Relaxed structures: P63/mmc Zr(0001) on Fm-3m PbS(111)

7 cells of Zr(0001) on 4 of PbS(111), with [41-50] along [01-1]; the film is strained by −1.8% and −1.8% in the plane and +1.2% along its normal. The learned potential PET-MAD placed the film on the substrate, for up to three pairs of terminations. DFT then relaxed up to 6 Å on each side of the interface, with the rest of the substrate held and the rest of the film rigid, and the same atoms of each slab alone.

The strained slab of P63/mmc Zr(0001) alone (Zr35), relaxed in r2SCAN+rVV10:
35
Lattice="4.2033 7.2804 0 -8.4066 0 0 0 0 24" pbc="T T F"
Zr -7.748 0.91 6.893
Zr -4.748 1.949 6.894
Zr -1.744 2.991 6.893
Zr 1.258 4.027 6.894
Zr -4.147 5.07 6.892
Zr -1.143 6.11 6.893
Zr 1.856 7.149 6.894
Zr -4.13 0.188 9.341
Zr -1.127 1.229 9.341
Zr -6.532 2.268 9.342
Zr -3.529 3.309 9.341
Zr -0.527 4.349 9.342
Zr 2.476 5.388 9.341
Zr -2.929 6.429 9.341
Zr -7.753 0.899 12.002
Zr -4.751 1.939 12.002
Zr -1.748 2.979 12.002
Zr 1.254 4.019 12.002
Zr -4.15 5.059 12.002
Zr -1.148 6.099 12.002
Zr 1.855 7.139 12.002
Zr -4.146 0.198 14.628
Zr -1.143 1.238 14.628
Zr -6.547 2.278 14.628
Zr -3.545 3.318 14.628
Zr -0.543 4.358 14.628
Zr 2.46 5.398 14.628
Zr -2.945 6.438 14.628
Zr -7.758 0.88 17.081
Zr -4.756 1.92 17.081
Zr -1.753 2.96 17.081
Zr 1.249 4 17.081
Zr -4.155 5.04 17.081
Zr -1.153 6.08 17.081
Zr 1.849 7.12 17.081
